Relaxed structures from a DFT study of these cases:
- aniline adsorbed on 4H-SiC(0001), with one H on each top Si atom
- the reaction Si-H* + aniline → Si-NHPh* + H2 on 4H-SiC(0001), with one H on each top Si atom

They can include metastable forms and reference structures, such as a clean host or a free molecule. Learned potentials proposed many of the starting structures, and made any amorphous part.

A slab (C54H31NSi48), relaxed in r2SCAN+rVV10 with the first 36 atoms held:
134
Lattice="10.6518 0 0 -5.3259 9.2248 0 0 0 30" pbc="T T F"
H 0 0 6
H 5.326 0 6
H 2.663 1.537 6
H 7.989 1.537 6
H 0 3.075 6
H 5.326 3.075 6
H -2.663 4.612 6
H 2.663 4.612 6
H 0 6.15 6
H 5.326 6.15 6
H -2.663 7.687 6
H 2.663 7.687 6
C 0 0 7.098
C 5.326 0 7.098
C 2.663 1.537 7.098
C 7.989 1.537 7.098
C 0 3.075 7.098
C 5.326 3.075 7.098
C -2.663 4.612 7.098
C 2.663 4.612 7.098
C 0 6.15 7.098
C 5.326 6.15 7.098
C -2.663 7.687 7.098
C 2.663 7.687 7.098
Si 3.551 0 7.729
Si 8.876 0 7.729
Si 0.888 1.537 7.729
Si 6.214 1.537 7.729
Si -1.775 3.075 7.729
Si 3.551 3.075 7.729
Si 0.888 4.612 7.729
Si 6.214 4.612 7.729
Si -1.775 6.15 7.729
Si 3.551 6.15 7.729
Si -4.438 7.687 7.729
Si 0.888 7.687 7.729
C 3.551 0 9.617
C 8.877 0 9.617
C 0.888 1.537 9.617
C 6.214 1.537 9.617
C -1.775 3.075 9.617
C 3.551 3.075 9.617
C 0.888 4.612 9.617
C 6.214 4.612 9.617
C -1.775 6.15 9.617
C 3.551 6.149 9.617
C -4.438 7.687 9.617
C 0.888 7.687 9.617
Si 0 0 10.245
Si 5.326 0 10.247
Si 2.663 1.537 10.246
Si 7.989 1.537 10.246
Si 0 3.075 10.245
Si 5.326 3.074 10.246
Si -2.663 4.612 10.246
Si 2.663 4.612 10.246
Si 0 6.15 10.246
Si 5.327 6.149 10.245
Si -2.663 7.687 10.246
Si 2.663 7.687 10.246
C 0 0 12.129
C 5.326 0 12.13
C 2.663 1.537 12.13
C 7.989 1.537 12.129
C 0 3.075 12.129
C 5.326 3.075 12.13
C -2.663 4.612 12.129
C 2.663 4.612 12.129
C 0 6.149 12.129
C 5.326 6.149 12.129
C -2.662 7.687 12.13
C 2.663 7.687 12.129
Si 1.776 0 12.765
Si 7.101 0 12.765
Si -0.887 1.537 12.763
Si 4.438 1.537 12.766
Si 1.776 3.075 12.764
Si 7.101 3.075 12.763
Si -0.888 4.612 12.764
Si 4.438 4.612 12.764
Si -3.55 6.149 12.764
Si 1.775 6.15 12.763
Si -0.887 7.687 12.766
Si 4.439 7.687 12.762
C 1.776 -0.001 14.658
C 7.102 0 14.656
C -0.887 1.537 14.656
C 4.438 1.538 14.657
C 1.775 3.075 14.657
C 7.101 3.075 14.656
C -0.888 4.611 14.656
C 4.438 4.612 14.656
C -3.55 6.149 14.658
C 1.775 6.149 14.655
C -0.888 7.686 14.657
C 4.439 7.687 14.655
Si 5.326 0 15.283
Si 2.664 1.538 15.276
Si 7.988 1.537 15.269
Si 0 3.075 15.27
Si 5.325 3.074 15.275
Si -2.663 4.612 15.272
Si 2.662 4.613 15.271
Si -0.001 6.15 15.275
Si 5.326 6.149 15.27
Si -2.661 7.687 15.276
Si 2.663 7.687 15.269
Si -5.326 9.223 15.269
H 5.329 0 16.765
H 2.659 1.541 16.766
H 7.993 1.545 16.759
H -0.002 3.072 16.763
H 5.326 3.082 16.764
H -2.662 4.61 16.764
H 2.662 4.614 16.764
H 0.001 6.141 16.764
H 5.323 6.153 16.762
H -2.666 7.684 16.767
H 2.668 7.68 16.759
H 5.323 9.222 16.763
H 8.784 0.835 18.92
H 3.46 8.387 18.927
H 6.779 2.14 19.24
H 1.461 7.075 19.244
C 1.631 9.221 19.239
N 8.342 0 19.27
C 4.853 1.19 19.293
C 6.239 1.199 19.253
H 4.318 2.134 19.303
H -1 7.074 19.307
C -0.468 8.019 19.295
C 0.918 8.015 19.255
H -2.259 9.214 19.344
C -1.177 9.216 19.315

A slab (C54H31NSi48), relaxed in r2SCAN+rVV10 with the first 36 atoms held:
134
Lattice="10.6518 0 0 -5.3259 9.2248 0 0 0 30" pbc="T T F"
H 0 0 6
H 5.326 0 6
H 2.663 1.537 6
H 7.989 1.537 6
H 0 3.075 6
H 5.326 3.075 6
H -2.663 4.612 6
H 2.663 4.612 6
H 0 6.15 6
H 5.326 6.15 6
H -2.663 7.687 6
H 2.663 7.687 6
C 0 0 7.098
C 5.326 0 7.098
C 2.663 1.537 7.098
C 7.989 1.537 7.098
C 0 3.075 7.098
C 5.326 3.075 7.098
C -2.663 4.612 7.098
C 2.663 4.612 7.098
C 0 6.15 7.098
C 5.326 6.15 7.098
C -2.663 7.687 7.098
C 2.663 7.687 7.098
Si 3.551 0 7.729
Si 8.876 0 7.729
Si 0.888 1.537 7.729
Si 6.214 1.537 7.729
Si -1.775 3.075 7.729
Si 3.551 3.075 7.729
Si 0.888 4.612 7.729
Si 6.214 4.612 7.729
Si -1.775 6.15 7.729
Si 3.551 6.15 7.729
Si -4.438 7.687 7.729
Si 0.888 7.687 7.729
C 3.551 0 9.617
C 8.877 0 9.617
C 0.888 1.537 9.617
C 6.214 1.538 9.617
C -1.775 3.075 9.617
C 3.551 3.075 9.617
C 0.888 4.612 9.617
C 6.214 4.612 9.617
C -1.775 6.15 9.617
C 3.551 6.15 9.617
C -4.438 7.687 9.617
C 0.888 7.687 9.617
Si 0 0 10.245
Si 5.326 0 10.246
Si 2.663 1.537 10.246
Si 7.989 1.538 10.246
Si 0 3.075 10.246
Si 5.326 3.075 10.246
Si -2.663 4.612 10.246
Si 2.663 4.612 10.246
Si 0 6.15 10.246
Si 5.326 6.149 10.246
Si -2.663 7.687 10.246
Si 2.663 7.687 10.246
C 0 0 12.129
C 5.326 0 12.129
C 2.663 1.537 12.129
C 7.989 1.537 12.129
C 0 3.075 12.129
C 5.326 3.075 12.13
C -2.662 4.612 12.13
C 2.663 4.612 12.129
C 0 6.15 12.129
C 5.326 6.149 12.13
C -2.663 7.687 12.129
C 2.663 7.687 12.13
Si 1.775 0 12.763
Si 7.101 0 12.763
Si -0.888 1.537 12.764
Si 4.438 1.537 12.763
Si 1.775 3.075 12.764
Si 7.102 3.075 12.765
Si -0.887 4.612 12.766
Si 4.439 4.612 12.764
Si -3.55 6.149 12.765
Si 1.775 6.15 12.764
Si -0.888 7.687 12.763
Si 4.439 7.687 12.763
C 1.775 0 14.656
C 7.101 -0.001 14.656
C -0.888 1.537 14.655
C 4.438 1.538 14.657
C 1.776 3.075 14.657
C 7.102 3.075 14.657
C -0.886 4.612 14.657
C 4.439 4.612 14.657
C 1.776 6.149 14.657
C -3.55 6.15 14.656
C -0.888 7.688 14.655
C 4.438 7.687 14.657
Si -0.001 0 15.27
Si 5.325 -0.001 15.269
Si 2.662 1.538 15.27
Si 7.989 1.538 15.272
Si -0.001 3.075 15.275
Si 5.327 3.075 15.274
Si -2.661 4.613 15.28
Si 2.663 4.612 15.273
Si -0.001 6.15 15.275
Si 5.328 6.149 15.273
Si -2.663 7.687 15.272
Si 2.663 7.687 15.27
H 0 0.001 16.762
H 5.326 -0.001 16.762
H 2.661 1.537 16.763
H 7.989 1.53 16.763
H 0.002 3.065 16.763
H 5.323 3.072 16.765
H -2.66 4.613 16.762
H 2.667 4.612 16.765
H 0.001 6.16 16.763
H 5.324 6.152 16.764
H -2.662 7.695 16.763
H 2.662 7.687 16.763
H -1.234 2.464 19.233
C -1.065 4.609 19.25
N 0.317 4.613 19.159
H -1.243 6.754 19.247
H 6.958 2.462 19.292
C -1.777 3.403 19.259
C 7.489 3.407 19.292
H 5.697 4.601 19.328
C 6.78 4.603 19.311
C -3.168 5.803 19.3
C -1.782 5.812 19.267
H -3.704 6.745 19.306
H 0.787 3.771 19.446
H 0.784 5.453 19.458

A slab (C54H31NSi48), relaxed in r2SCAN+rVV10 with the first 36 atoms held:
134
Lattice="10.6518 0 0 -5.3259 9.2248 0 0 0 30" pbc="T T F"
H 0 0 6
H 5.326 0 6
H 2.663 1.537 6
H 7.989 1.537 6
H 0 3.075 6
H 5.326 3.075 6
H -2.663 4.612 6
H 2.663 4.612 6
H 0 6.15 6
H 5.326 6.15 6
H -2.663 7.687 6
H 2.663 7.687 6
C 0 0 7.098
C 5.326 0 7.098
C 2.663 1.537 7.098
C 7.989 1.537 7.098
C 0 3.075 7.098
C 5.326 3.075 7.098
C -2.663 4.612 7.098
C 2.663 4.612 7.098
C 0 6.15 7.098
C 5.326 6.15 7.098
C -2.663 7.687 7.098
C 2.663 7.687 7.098
Si 3.551 0 7.729
Si 8.876 0 7.729
Si 0.888 1.537 7.729
Si 6.214 1.537 7.729
Si -1.775 3.075 7.729
Si 3.551 3.075 7.729
Si 0.888 4.612 7.729
Si 6.214 4.612 7.729
Si -1.775 6.15 7.729
Si 3.551 6.15 7.729
Si -4.438 7.687 7.729
Si 0.888 7.687 7.729
C 3.551 0 9.617
C 8.877 0 9.617
C 0.888 1.537 9.617
C 6.214 1.538 9.617
C -1.775 3.075 9.617
C 3.551 3.075 9.617
C 0.888 4.612 9.617
C 6.214 4.612 9.617
C -1.775 6.15 9.617
C 3.55 6.15 9.617
C -4.438 7.687 9.617
C 0.888 7.687 9.617
Si 0 0 10.246
Si 5.326 0 10.246
Si 2.663 1.537 10.246
Si 7.989 1.538 10.246
Si 0 3.075 10.246
Si 5.326 3.075 10.246
Si -2.663 4.612 10.245
Si 2.663 4.612 10.246
Si 0 6.15 10.246
Si 5.326 6.149 10.245
Si -2.663 7.687 10.246
Si 2.663 7.687 10.246
C 0 0 12.129
C 5.326 0 12.129
C 2.663 1.537 12.13
C 7.989 1.537 12.129
C 0 3.075 12.129
C 5.326 3.075 12.13
C -2.663 4.612 12.129
C 2.663 4.612 12.129
C 0 6.15 12.13
C 5.326 6.149 12.129
C -2.663 7.688 12.129
C 2.663 7.687 12.129
Si 1.775 0 12.765
Si 7.101 0 12.763
Si -0.887 1.537 12.765
Si 4.438 1.537 12.764
Si 1.775 3.075 12.766
Si 7.102 3.075 12.763
Si -0.887 4.612 12.764
Si 4.438 4.612 12.764
Si -3.55 6.15 12.762
Si 1.775 6.15 12.765
Si -0.888 7.687 12.764
Si 4.439 7.687 12.763
C 1.775 0 14.657
C -0.888 1.536 14.656
C 4.438 1.538 14.657
C 1.775 3.075 14.656
C 7.102 3.076 14.657
C -0.887 4.613 14.655
C 4.438 4.612 14.657
C 1.775 6.149 14.658
C -3.55 6.151 14.654
C -0.888 7.688 14.657
C 4.438 7.686 14.656
C 1.775 9.224 14.654
Si 5.326 0.001 15.27
Si 10.651 -0.001 15.275
Si 2.661 1.539 15.276
Si 7.99 1.536 15.269
Si -0.001 3.075 15.283
Si 5.326 3.075 15.269
Si -2.661 4.615 15.268
Si 2.661 4.61 15.276
Si 0 6.149 15.275
Si 5.327 6.149 15.269
Si -2.663 7.688 15.271
Si 2.663 7.687 15.272
H 5.33 0.003 16.763
H 2.665 1.537 16.766
H 7.982 1.529 16.759
H -0.004 3.075 16.765
H 5.327 3.075 16.763
H -2.665 4.624 16.758
H 2.666 4.611 16.766
H 5.331 6.147 16.762
H -0.002 6.154 16.765
H -2.664 7.684 16.763
H 2.663 7.69 16.764
H 5.324 9.217 16.764
H 7.101 2.368 18.866
H 7.179 4.038 18.889
H 9.032 0.963 19.231
C -1.693 3.113 19.232
N 7.575 3.178 19.233
H -1.418 5.248 19.243
C 0.348 1.818 19.33
C -1.035 1.877 19.258
C 0.461 4.211 19.337
C -0.922 4.282 19.265
H 0.835 0.85 19.353
H 2.19 2.93 19.429
C 1.11 2.981 19.372
H 1.038 5.129 19.363

A slab (C54H31NSi48), relaxed in r2SCAN+rVV10 with the first 36 atoms held:
134
Lattice="10.6518 0 0 -5.3259 9.2248 0 0 0 30" pbc="T T F"
H 0 0 6
H 5.326 0 6
H 2.663 1.537 6
H 7.989 1.537 6
H 0 3.075 6
H 5.326 3.075 6
H -2.663 4.612 6
H 2.663 4.612 6
H 0 6.15 6
H 5.326 6.15 6
H -2.663 7.687 6
H 2.663 7.687 6
C 0 0 7.098
C 5.326 0 7.098
C 2.663 1.537 7.098
C 7.989 1.537 7.098
C 0 3.075 7.098
C 5.326 3.075 7.098
C -2.663 4.612 7.098
C 2.663 4.612 7.098
C 0 6.15 7.098
C 5.326 6.15 7.098
C -2.663 7.687 7.098
C 2.663 7.687 7.098
Si 3.551 0 7.729
Si 8.876 0 7.729
Si 0.888 1.537 7.729
Si 6.214 1.537 7.729
Si -1.775 3.075 7.729
Si 3.551 3.075 7.729
Si 0.888 4.612 7.729
Si 6.214 4.612 7.729
Si -1.775 6.15 7.729
Si 3.551 6.15 7.729
Si -4.438 7.687 7.729
Si 0.888 7.687 7.729
C 3.551 0 9.617
C 8.877 0 9.617
C 0.888 1.537 9.617
C 6.214 1.537 9.617
C -1.775 3.075 9.617
C 3.551 3.075 9.617
C 0.888 4.612 9.617
C 6.214 4.612 9.617
C -1.775 6.15 9.617
C 3.551 6.15 9.617
C -4.438 7.687 9.617
C 0.888 7.687 9.617
Si 0 0 10.246
Si 5.326 0 10.246
Si 2.663 1.537 10.246
Si 7.989 1.537 10.246
Si 0 3.075 10.246
Si 5.326 3.075 10.246
Si -2.663 4.612 10.246
Si 2.663 4.612 10.246
Si 0 6.15 10.246
Si 5.326 6.15 10.246
Si -2.663 7.687 10.246
Si 2.663 7.687 10.246
C 0 0 12.129
C 5.326 0 12.129
C 2.663 1.538 12.129
C 7.989 1.537 12.13
C 0 3.075 12.129
C 5.326 3.075 12.13
C -2.663 4.612 12.129
C 2.663 4.613 12.13
C 5.326 6.15 12.129
C 0 6.15 12.129
C -2.663 7.687 12.129
C 2.663 7.688 12.129
Si 1.776 0 12.764
Si 7.101 0 12.764
Si -0.887 1.537 12.763
Si 4.438 1.538 12.766
Si 1.776 3.075 12.765
Si 7.101 3.075 12.763
Si -0.888 4.613 12.763
Si 4.438 4.612 12.765
Si 1.775 6.15 12.763
Si -3.551 6.15 12.764
Si -0.888 7.688 12.764
Si 4.438 7.687 12.762
C 1.776 -0.001 14.654
C 7.101 0.001 14.657
C -0.887 1.537 14.657
C 4.438 1.538 14.656
C 1.775 3.076 14.656
C 7.102 3.075 14.656
C -0.888 4.613 14.655
C 4.438 4.613 14.659
C -3.551 6.15 14.656
C 1.775 6.151 14.656
C -0.888 7.688 14.657
C 4.437 7.687 14.654
Si 5.325 0.002 15.276
Si 2.662 1.537 15.282
Si 7.99 1.538 15.269
Si 0.002 3.076 15.269
Si 5.325 3.074 15.275
Si -2.663 4.612 15.269
Si 2.662 4.612 15.275
Si 0 6.151 15.271
Si 5.326 6.151 15.272
Si -2.663 7.688 15.275
Si 2.663 7.687 15.27
Si -5.324 9.222 15.269
H 5.326 0.001 16.766
H 2.66 1.536 16.764
H 7.991 1.54 16.763
H -0.006 3.082 16.76
H 5.331 3.073 16.765
H -2.662 4.611 16.762
H 2.659 4.62 16.764
H 0 6.149 16.763
H 5.326 6.162 16.764
H -2.665 7.684 16.764
H 2.662 7.688 16.762
H 5.326 9.211 16.758
H -0.782 2.301 18.879
H 9.892 0.631 18.953
C 1.056 1.504 19.245
C 1.756 2.717 19.248
H 1.203 3.65 19.22
C 1.786 0.311 19.285
C 3.172 0.335 19.339
N -0.33 1.487 19.264
C 3.864 1.541 19.347
C 3.142 2.729 19.299
H 3.663 3.68 19.301
H -4.068 8.587 19.28
H 4.946 1.556 19.391
H -1.61 8.622 19.37

A slab (C54H31NSi48), relaxed in r2SCAN+rVV10 with the first 36 atoms held:
134
Lattice="10.6518 0 0 -5.3259 9.2248 0 0 0 30" pbc="T T F"
H 0 0 6
H 5.326 0 6
H 2.663 1.537 6
H 7.989 1.537 6
H 0 3.075 6
H 5.326 3.075 6
H -2.663 4.612 6
H 2.663 4.612 6
H 0 6.15 6
H 5.326 6.15 6
H -2.663 7.687 6
H 2.663 7.687 6
C 0 0 7.098
C 5.326 0 7.098
C 2.663 1.537 7.098
C 7.989 1.537 7.098
C 0 3.075 7.098
C 5.326 3.075 7.098
C -2.663 4.612 7.098
C 2.663 4.612 7.098
C 0 6.15 7.098
C 5.326 6.15 7.098
C -2.663 7.687 7.098
C 2.663 7.687 7.098
Si 3.551 0 7.729
Si 8.876 0 7.729
Si 0.888 1.537 7.729
Si 6.214 1.537 7.729
Si -1.775 3.075 7.729
Si 3.551 3.075 7.729
Si 0.888 4.612 7.729
Si 6.214 4.612 7.729
Si -1.775 6.15 7.729
Si 3.551 6.15 7.729
Si -4.438 7.687 7.729
Si 0.888 7.687 7.729
C 3.551 0 9.617
C 8.877 0 9.617
C 0.888 1.537 9.617
C 6.214 1.537 9.617
C -1.775 3.075 9.617
C 3.551 3.075 9.617
C 0.888 4.612 9.617
C 6.214 4.612 9.616
C -1.775 6.15 9.617
C 3.551 6.15 9.617
C -4.438 7.687 9.617
C 0.888 7.687 9.617
Si 0 0 10.246
Si 5.326 0 10.246
Si 2.663 1.537 10.246
Si 7.989 1.537 10.246
Si 0 3.074 10.246
Si 5.326 3.074 10.246
Si -2.663 4.612 10.246
Si 2.663 4.612 10.245
Si 0 6.15 10.246
Si 5.326 6.15 10.245
Si -2.663 7.687 10.246
Si 2.663 7.687 10.246
C 0 0 12.13
C 5.327 -0.001 12.129
C 2.663 1.537 12.129
C 7.989 1.537 12.129
C 0 3.074 12.129
C 5.326 3.075 12.129
C -2.662 4.612 12.129
C 2.663 4.612 12.129
C 0 6.15 12.13
C 5.326 6.15 12.129
C -2.662 7.687 12.13
C 2.663 7.687 12.13
Si 1.775 0 12.765
Si 7.102 0 12.765
Si -0.888 1.537 12.765
Si 4.439 1.536 12.762
Si 1.775 3.075 12.763
Si 7.102 3.075 12.764
Si -0.887 4.612 12.764
Si 4.438 4.612 12.762
Si -3.55 6.149 12.764
Si 1.775 6.15 12.763
Si -0.887 7.687 12.765
Si 4.439 7.687 12.764
C 1.775 0 14.659
C 7.101 0 14.657
C -0.888 1.537 14.657
C 4.438 1.536 14.653
C 1.775 3.074 14.657
C 7.102 3.075 14.654
C -0.887 4.612 14.655
C 4.438 4.612 14.654
C -3.55 6.15 14.656
C 1.775 6.15 14.657
C -0.888 7.687 14.658
C 4.438 7.687 14.658
Si -0.001 0.001 15.274
Si 5.327 0.001 15.274
Si 2.665 1.538 15.27
Si 7.988 1.539 15.279
Si -0.002 3.075 15.274
Si 5.327 3.074 15.271
Si -2.662 4.611 15.277
Si 2.663 4.612 15.267
Si -0.001 6.148 15.273
Si 5.327 6.148 15.269
Si -2.663 7.686 15.274
Si 2.663 7.688 15.272
H 5.326 0.004 16.765
H 10.65 -0.001 16.765
H 2.669 1.542 16.763
H 7.989 1.539 16.766
H 0 3.077 16.766
H 5.321 3.07 16.757
H -2.662 4.612 16.763
H 2.662 4.614 16.76
H 0 6.147 16.764
H 5.326 6.147 16.762
H -2.664 7.684 16.765
H 2.664 7.685 16.764
H 3.78 3.569 18.906
H 4.402 5.12 18.898
N 4.472 4.194 19.288
H 5.114 1.623 19.381
C 5.966 2.294 19.441
C 5.755 3.677 19.379
H 6.715 5.602 19.41
C 6.864 4.528 19.458
H 7.387 0.71 19.624
C 7.247 1.784 19.58
C 8.142 4.006 19.595
H -1.665 4.683 19.65
C 8.347 2.632 19.657
H 9.346 2.228 19.762

A slab (C54H31NSi48), relaxed in r2SCAN+rVV10 with the first 36 atoms held:
134
Lattice="10.6518 0 0 -5.3259 9.2248 0 0 0 30" pbc="T T F"
H 0 0 6
H 5.326 0 6
H 2.663 1.537 6
H 7.989 1.537 6
H 0 3.075 6
H 5.326 3.075 6
H -2.663 4.612 6
H 2.663 4.612 6
H 0 6.15 6
H 5.326 6.15 6
H -2.663 7.687 6
H 2.663 7.687 6
C 0 0 7.098
C 5.326 0 7.098
C 2.663 1.537 7.098
C 7.989 1.537 7.098
C 0 3.075 7.098
C 5.326 3.075 7.098
C -2.663 4.612 7.098
C 2.663 4.612 7.098
C 0 6.15 7.098
C 5.326 6.15 7.098
C -2.663 7.687 7.098
C 2.663 7.687 7.098
Si 3.551 0 7.729
Si 8.876 0 7.729
Si 0.888 1.537 7.729
Si 6.214 1.537 7.729
Si -1.775 3.075 7.729
Si 3.551 3.075 7.729
Si 0.888 4.612 7.729
Si 6.214 4.612 7.729
Si -1.775 6.15 7.729
Si 3.551 6.15 7.729
Si -4.438 7.687 7.729
Si 0.888 7.687 7.729
C 3.551 0 9.617
C 8.877 0 9.617
C 0.888 1.537 9.617
C 6.214 1.537 9.617
C -1.775 3.075 9.617
C 3.551 3.075 9.617
C 0.888 4.612 9.617
C 6.214 4.612 9.616
C -1.775 6.15 9.617
C 3.551 6.149 9.617
C -4.438 7.687 9.617
C 0.888 7.688 9.617
Si 0 0 10.246
Si 5.326 0 10.246
Si 2.663 1.537 10.246
Si 7.989 1.537 10.246
Si 0 3.075 10.245
Si 5.326 3.075 10.246
Si -2.663 4.612 10.245
Si 2.663 4.612 10.246
Si 5.326 6.149 10.246
Si 0.001 6.15 10.246
Si -2.663 7.687 10.246
Si 2.663 7.687 10.246
C 0.001 0 12.129
C 5.326 0 12.13
C 2.664 1.537 12.131
C 7.99 1.537 12.129
C 0 3.075 12.129
C 5.326 3.075 12.129
C -2.663 4.612 12.128
C 2.663 4.612 12.13
C 5.326 6.15 12.129
C 0.001 6.15 12.13
C -2.662 7.687 12.13
C 2.663 7.687 12.13
Si 1.776 0 12.765
Si 7.102 0 12.765
Si -0.887 1.537 12.764
Si 4.439 1.538 12.766
Si 1.776 3.075 12.765
Si 7.102 3.074 12.763
Si -0.887 4.612 12.762
Si 4.439 4.612 12.765
Si -3.551 6.149 12.763
Si 1.776 6.15 12.764
Si -0.887 7.688 12.764
Si 4.439 7.687 12.763
C 7.101 0 14.657
C -0.887 1.537 14.657
C 4.439 1.539 14.658
C 1.776 3.075 14.659
C 7.103 3.074 14.652
C -0.886 4.612 14.653
C 4.439 4.612 14.656
C -3.551 6.149 14.654
C 1.776 6.15 14.658
C -0.887 7.687 14.659
C 4.438 7.688 14.655
C -3.55 9.224 14.659
Si 5.327 0.002 15.275
Si 2.665 1.538 15.275
Si 7.988 1.539 15.274
Si -0.001 3.076 15.269
Si 5.329 3.077 15.282
Si 2.665 4.612 15.275
Si 7.988 4.611 15.269
Si 0 6.149 15.269
Si 5.325 6.15 15.274
Si -2.663 7.685 15.27
Si 2.664 7.688 15.273
Si 5.325 9.224 15.272
H 5.326 0.001 16.766
H 2.664 1.537 16.766
H 7.99 1.537 16.763
H -0.006 3.08 16.763
H 5.334 3.079 16.768
H -2.658 4.611 16.755
H 2.664 4.612 16.766
H -0.004 6.145 16.763
H 5.325 6.156 16.762
H -2.664 7.681 16.764
H 2.665 7.688 16.764
H 5.325 9.223 16.764
H -1.285 4.642 19.001
H -2.152 6.072 18.997
H 8.346 2.493 19.375
C 7.396 3.016 19.412
C 7.381 4.415 19.381
N -2.085 5.136 19.365
C 6.147 5.074 19.425
H 6.122 6.159 19.399
H 6.245 1.219 19.526
C 6.21 2.303 19.501
C 4.967 4.351 19.513
H 4.022 4.883 19.548
H 4.062 2.4 19.626
C 4.985 2.961 19.556

A slab (C54H29NSi48), relaxed in r2SCAN+rVV10 with the first 36 atoms held:
132
Lattice="10.6518 0 0 -5.3259 9.2248 0 0 0 30" pbc="T T F"
H 0 0 6
H 5.326 0 6
H 2.663 1.537 6
H 7.989 1.537 6
H 0 3.075 6
H 5.326 3.075 6
H -2.663 4.612 6
H 2.663 4.612 6
H 0 6.15 6
H 5.326 6.15 6
H -2.663 7.687 6
H 2.663 7.687 6
C 0 0 7.098
C 5.326 0 7.098
C 2.663 1.537 7.098
C 7.989 1.537 7.098
C 0 3.075 7.098
C 5.326 3.075 7.098
C -2.663 4.612 7.098
C 2.663 4.612 7.098
C 0 6.15 7.098
C 5.326 6.15 7.098
C -2.663 7.687 7.098
C 2.663 7.687 7.098
Si 3.551 0 7.729
Si 8.877 0 7.729
Si 0.888 1.537 7.729
Si 6.214 1.537 7.729
Si -1.775 3.075 7.729
Si 3.551 3.075 7.729
Si 0.888 4.612 7.729
Si 6.213 4.612 7.729
Si -1.775 6.15 7.729
Si 3.551 6.15 7.729
Si -4.438 7.687 7.729
Si 0.888 7.687 7.729
C 8.876 0 9.617
C 0.886 1.536 9.616
C 6.212 1.538 9.615
C -1.776 3.076 9.616
C 3.55 3.075 9.615
C 0.889 4.613 9.616
C 6.213 4.614 9.618
C -1.774 6.15 9.616
C 3.551 6.15 9.618
C -4.439 7.686 9.618
C 0.89 7.687 9.617
C -1.775 9.223 9.615
Si 2.663 1.537 10.241
Si 7.987 1.538 10.242
Si 0 3.075 10.241
Si 5.325 3.076 10.245
Si -2.664 4.614 10.247
Si 2.664 4.613 10.246
Si 0.002 6.15 10.245
Si -2.663 7.685 10.246
Si 0 9.224 10.243
Si 5.324 9.222 10.247
Si 5.326 6.151 10.252
Si 2.666 7.687 10.25
C 2.663 1.537 12.121
C 7.987 1.538 12.123
C -0.001 3.076 12.121
C 5.325 3.076 12.129
C -2.665 4.616 12.132
C 2.664 4.612 12.13
C 0.002 6.15 12.127
C 5.325 6.15 12.14
C -2.663 7.684 12.129
C 2.668 7.687 12.138
C 0 9.223 12.125
C 5.324 9.222 12.133
Si 1.778 0 12.757
Si 7.101 0.001 12.761
Si -0.89 1.54 12.753
Si 4.437 1.534 12.754
Si 1.774 3.073 12.756
Si 7.101 3.075 12.759
Si -0.887 4.614 12.759
Si 4.437 4.612 12.772
Si 1.776 6.149 12.767
Si 7.098 6.152 12.778
Si -0.888 7.686 12.762
Si 4.443 7.685 12.786
C 1.78 0.002 14.642
C 7.1 0.001 14.649
C 4.435 1.531 14.643
C 9.759 1.544 14.637
C 1.77 3.071 14.643
C -0.887 4.614 14.647
C 7.101 3.075 14.653
C 4.436 4.608 14.667
C 1.776 6.148 14.661
C 7.089 6.154 14.678
C -0.887 7.686 14.653
C 4.446 7.686 14.701
Si 0.01 0.024 15.26
Si 2.661 1.538 15.262
Si 7.99 1.536 15.263
Si -0.004 3.076 15.26
Si 5.325 3.06 15.251
Si -2.661 4.614 15.268
Si 2.653 4.603 15.275
Si -0.002 6.149 15.272
Si 5.312 6.136 15.331
Si -2.662 7.694 15.275
Si 2.654 7.69 15.283
Si -0.001 9.223 15.266
H 0.052 0.12 16.737
H 5.323 3.012 16.747
H 5.326 0.006 16.756
H 2.664 1.539 16.753
H 7.999 1.532 16.755
H -0.006 3.071 16.751
H -2.62 4.58 16.753
H 2.611 4.565 16.762
H -0.011 6.145 16.762
H -2.648 7.723 16.764
H 2.585 7.71 16.768
N 5.182 5.899 17.046
H 5.091 4.909 17.245
H 4.208 8.145 18.114
C 5.657 6.573 18.205
H 7.139 5.083 18.643
C 5.06 7.751 18.648
C 6.69 6.016 18.963
C 5.536 8.398 19.781
H 10.392 0.095 20.103
C -3.502 6.655 20.106
C -4.064 7.861 20.511
H -2.695 6.211 20.677
H -3.697 8.365 21.396
